Relaxed structures: P6/mmm LaCu2(10-11) on Pm-3m Sc3InN(100)

4 cells of LaCu2(10-11) on 5 of Sc3InN(100), with [1-210] along [010]; the film is strained by +4.1% and +4.0% in the plane and −4.9% along its normal. The learned potential PET-MAD placed the film on the substrate, for up to three pairs of terminations. DFT then relaxed up to 6 Å on each side of the interface, with the rest of the substrate held and the rest of the film rigid, and the same atoms of each slab alone.

The interface (40 Cu, 15 In, 20 La, 15 N and 45 Sc atoms), relaxed in r2SCAN+rVV10:
135
Lattice="4.453 0 0 0 22.2651 0 0 0 38.4" pbc="T T F"
Sc 2.228 2.226 7.243
Sc 2.228 6.679 7.243
Sc 2.228 11.132 7.243
Sc 2.228 15.585 7.243
Sc 2.228 20.038 7.243
In 4.452 4.449 7.33
In 4.452 8.902 7.33
In 4.452 13.355 7.33
In 4.452 17.808 7.33
In 4.452 22.261 7.33
Sc 0.002 2.224 9.41
N 2.226 2.222 9.424
Sc 2.229 4.449 9.411
Sc 0.002 6.677 9.41
N 2.226 6.675 9.424
Sc 2.229 8.902 9.411
Sc 0.002 11.13 9.41
N 2.226 11.128 9.424
Sc 2.229 13.355 9.411
Sc 0.002 15.583 9.41
N 2.226 15.581 9.424
Sc 2.229 17.808 9.411
Sc 0.002 20.037 9.41
N 2.226 20.034 9.424
Sc 2.229 22.261 9.411
Sc 2.229 2.228 11.635
Sc 2.229 6.681 11.635
Sc 2.229 11.134 11.635
Sc 2.229 15.587 11.635
Sc 2.229 20.04 11.635
In 0 4.45 11.672
In 0 8.903 11.672
In 0 13.356 11.672
In 0 17.809 11.672
In 0 22.262 11.672
Sc 2.227 0 13.856
Sc 0 2.227 13.856
N 2.227 2.227 13.856
Sc 2.227 4.453 13.856
Sc 0 6.679 13.856
N 2.227 6.679 13.856
Sc 2.227 8.906 13.856
Sc 0 11.133 13.856
N 2.227 11.133 13.856
Sc 2.227 13.359 13.856
Sc 0 15.586 13.856
N 2.227 15.586 13.856
Sc 2.227 17.812 13.856
Sc 0 20.039 13.856
N 2.227 20.039 13.856
Sc 2.243 19.988 16.044
In 0.014 22.241 16.048
Sc 2.233 2.214 16.102
In 4.434 4.424 16.11
Sc 2.166 6.664 16.113
In 4.422 8.923 16.103
Sc 2.239 11.155 16.093
In 0.026 13.392 16.06
Sc 2.251 15.638 16.076
In 0.02 17.811 16.064
N 2.258 20.005 18.135
N 2.285 15.647 18.214
Sc 2.254 22.171 18.235
N 2.259 2.09 18.28
N 2.073 6.667 18.277
Sc 4.296 6.668 18.336
N 2.285 11.238 18.256
Sc 2.287 13.454 18.278
Sc 0.029 2.134 18.417
Sc 2.13 8.971 18.4
Sc 0.057 11.213 18.418
Sc 0.051 15.656 18.445
Sc 2.291 17.823 18.422
Sc 0.037 20.016 18.401
Sc 2.22 4.369 18.493
Cu 0.22 13.719 20.107
Cu 0.169 4.167 20.194
Cu 2.338 20.179 20.202
Cu 3.682 8.861 20.349
Cu 2.355 15.365 20.384
Cu 0.106 21.635 20.47
La 2.377 1.381 20.985
La 1.462 6.74 20.964
La 2.692 11.92 21.021
Cu 1.194 9.693 21.133
La 0.23 17.961 21.244
Cu 2.552 4.208 21.266
Cu 0.365 0.346 22.902
Cu 2.598 16.864 22.893
Cu 0.566 11.423 22.957
Cu 3.068 5.83 23.061
La 0.475 14.69 23.069
La 2.623 20.363 23.194
La 0.478 3.548 23.357
La 3.051 9.079 23.408
Cu 0.752 6.726 23.847
Cu 2.645 1.135 23.873
Cu 2.798 12.278 23.882
Cu 0.461 17.789 23.944
Cu 2.772 3.008 25.469
Cu 0.545 8.574 25.469
Cu 2.772 14.14 25.469
Cu 0.545 19.706 25.469
La 0.544 0.659 25.897
La 2.771 6.225 25.897
La 0.544 11.792 25.897
La 2.771 17.358 25.897
Cu 0.544 3.871 26.321
Cu 2.771 9.437 26.321
Cu 0.544 15.004 26.321
Cu 2.771 20.57 26.321
Cu 2.773 0.12 28.003
Cu 0.547 5.686 28.003
Cu 2.773 11.253 28.003
Cu 0.547 16.819 28.003
La 2.765 3.329 28.384
La 0.538 8.896 28.384
La 2.765 14.462 28.384
La 0.538 20.028 28.384
Cu 0.546 0.967 28.899
Cu 2.773 6.533 28.899
Cu 0.546 12.099 28.899
Cu 2.773 17.665 28.899
Cu 0.546 2.857 30.554
Cu 2.772 8.424 30.554
Cu 0.546 13.99 30.554
Cu 2.772 19.556 30.554
La 2.769 0.481 30.871
La 0.543 6.047 30.871
La 2.769 11.614 30.871
La 0.543 17.18 30.871
Cu 2.772 3.731 31.194
Cu 0.545 9.298 31.194
Cu 2.772 14.864 31.194
Cu 0.545 20.43 31.194

The strained slab of P6/mmm LaCu2(10-11) alone (40 Cu and 20 La atoms), relaxed in r2SCAN+rVV10:
60
Lattice="4.453 0 0 0 22.2651 0 0 0 24" pbc="T T F"
Cu 0.558 3.325 6.69
Cu 2.783 8.892 6.69
Cu 0.559 14.459 6.691
Cu 2.787 20.023 6.691
La 2.786 1.02 7.04
La 0.557 6.587 7.041
La 2.785 12.155 7.041
La 0.562 17.72 7.04
Cu 2.784 4.189 7.299
Cu 0.557 9.756 7.299
Cu 2.786 15.322 7.3
Cu 0.561 20.888 7.3
Cu 0.559 0.469 8.966
Cu 2.785 6.035 8.966
Cu 0.559 11.602 8.966
Cu 2.788 17.169 8.966
La 0.559 3.638 9.48
La 2.785 9.205 9.48
La 0.56 14.771 9.48
La 2.788 20.338 9.481
Cu 2.786 1.275 9.889
Cu 0.558 6.84 9.89
Cu 2.785 12.407 9.89
Cu 0.561 17.974 9.889
Cu 2.787 3.088 11.563
Cu 0.561 8.655 11.563
Cu 2.787 14.221 11.563
Cu 0.561 19.787 11.563
La 0.56 0.74 11.991
La 2.786 6.306 11.991
La 0.56 11.873 11.991
La 2.786 17.439 11.991
Cu 0.56 3.952 12.415
Cu 2.787 9.518 12.415
Cu 0.56 15.084 12.415
Cu 2.787 20.651 12.415
Cu 2.789 0.201 14.097
Cu 0.562 5.767 14.097
Cu 2.789 11.334 14.097
Cu 0.562 16.9 14.097
La 2.78 3.41 14.478
La 0.554 8.977 14.478
La 2.78 14.543 14.478
La 0.554 20.109 14.478
Cu 0.562 1.047 14.994
Cu 2.788 6.614 14.994
Cu 0.562 12.18 14.994
Cu 2.788 17.746 14.994
Cu 0.561 2.938 16.648
Cu 2.788 8.505 16.648
Cu 0.561 14.071 16.648
Cu 2.788 19.637 16.648
La 2.785 0.562 16.965
La 0.558 6.128 16.965
La 2.785 11.694 16.965
La 0.558 17.261 16.965
Cu 2.787 3.812 17.289
Cu 0.561 9.378 17.289
Cu 2.787 14.945 17.289
Cu 0.561 20.511 17.289

The interface (40 Cu, 15 In, 20 La, 15 N and 45 Sc atoms), relaxed in r2SCAN+rVV10:
135
Lattice="4.453 0 0 0 22.2651 0 0 0 38.4" pbc="T T F"
Sc 4.452 2.221 7.23
Sc 2.227 4.449 7.23
Sc 4.452 6.674 7.23
Sc 2.227 8.902 7.23
Sc 4.452 11.127 7.23
Sc 2.227 13.355 7.23
Sc 4.452 15.58 7.23
Sc 2.227 17.808 7.23
Sc 4.452 20.034 7.23
Sc 2.227 22.261 7.23
N 2.226 2.219 7.337
N 2.226 6.672 7.337
N 2.226 11.125 7.337
N 2.226 15.578 7.337
N 2.226 20.031 7.337
Sc 2.229 2.228 9.521
In 0.002 4.45 9.494
Sc 2.229 6.681 9.521
In 0.002 8.903 9.494
Sc 2.229 11.134 9.521
In 0.002 13.356 9.494
Sc 2.229 15.587 9.521
In 0.002 17.809 9.494
Sc 2.229 20.04 9.521
In 0.002 22.262 9.494
Sc 2.227 0 11.741
Sc 0 2.227 11.741
N 2.227 2.227 11.741
Sc 2.227 4.453 11.741
Sc 0 6.679 11.741
N 2.227 6.679 11.741
Sc 2.227 8.906 11.741
Sc 0 11.133 11.741
N 2.227 11.133 11.741
Sc 2.227 13.359 11.741
Sc 0 15.586 11.741
N 2.227 15.586 11.741
Sc 2.227 17.812 11.741
Sc 0 20.039 11.741
N 2.227 20.039 11.741
In 0 8.913 13.934
Sc 2.227 11.143 13.941
In 0 13.357 13.934
In 0 -0.002 13.952
Sc 2.226 2.248 13.985
In 0 4.469 13.975
Sc 2.227 6.674 13.969
Sc 2.226 15.59 13.96
In 0 17.802 13.96
Sc 2.227 20.02 13.981
Sc 2.227 8.943 16.119
Sc 2.227 13.344 16.146
Sc 0 2.271 16.213
N 2.226 2.258 16.204
Sc 0 6.737 16.2
N 2.227 6.73 16.185
Sc 0 11.147 16.162
N 2.227 11.145 16.153
Sc 0 15.548 16.161
N 2.227 15.552 16.169
Sc 2.227 17.776 16.245
Sc 0 19.983 16.218
N 2.226 20.003 16.208
Sc 2.226 22.255 16.153
Sc 2.227 4.504 16.275
In 0 22.241 18.119
In 0 9.023 18.303
In 0 13.31 18.332
Sc 2.226 2.238 18.45
In 0 4.579 18.435
Sc 2.227 6.924 18.419
Sc 2.227 11.13 18.385
Sc 2.227 15.438 18.38
In 0 17.656 18.366
Sc 2.227 20.028 18.52
Cu 2.227 13.347 20.122
Cu 0.001 7.204 20.199
Cu 0.001 19.532 20.234
Cu 2.228 8.586 20.747
Cu 0 14.691 20.688
Cu 0.003 3.067 20.768
Cu 2.229 2.08 20.991
La 0.001 11.131 21.034
La 2.228 5.155 21.077
La 2.227 17.149 21.084
La 0.003 0.078 21.221
Cu 2.228 20.081 21.291
Cu 2.227 10.348 22.871
Cu 0.001 16.016 22.89
Cu 0.001 4.859 23.022
Cu 2.228 21.736 23.095
La 0.001 8.049 23.178
La 2.228 13.757 23.195
La 0.001 19.312 23.442
La 2.228 2.622 23.603
Cu 2.228 5.722 23.927
Cu 0.001 11.287 23.869
Cu 2.227 16.843 23.902
Cu 0.001 0.153 24.026
Cu 0.002 2.021 25.52
Cu 2.228 7.587 25.52
Cu 0.002 13.153 25.52
Cu 2.228 18.719 25.52
La 0.001 5.239 25.948
La 2.227 10.805 25.948
La 0.001 16.371 25.948
La 2.227 21.938 25.948
Cu 2.228 2.884 26.372
Cu 0.001 8.45 26.372
Cu 2.228 14.017 26.372
Cu 0.001 19.583 26.372
Cu 2.23 4.7 28.053
Cu 0.004 10.266 28.053
Cu 2.23 15.832 28.053
Cu 0.004 21.398 28.053
La 4.448 2.343 28.435
La 2.221 7.909 28.435
La 4.448 13.475 28.435
La 2.221 19.041 28.435
Cu 0.003 5.546 28.95
Cu 2.229 11.112 28.95
Cu 0.003 16.678 28.95
Cu 2.229 22.245 28.95
Cu 2.229 1.871 30.605
Cu 0.003 7.437 30.605
Cu 2.229 13.003 30.605
Cu 0.003 18.569 30.605
La 2.226 5.06 30.922
La 4.452 10.627 30.922
La 2.226 16.193 30.922
La 4.452 21.759 30.922
Cu 0.002 2.744 31.245
Cu 2.228 8.311 31.245
Cu 0.002 13.877 31.245
Cu 2.228 19.443 31.245
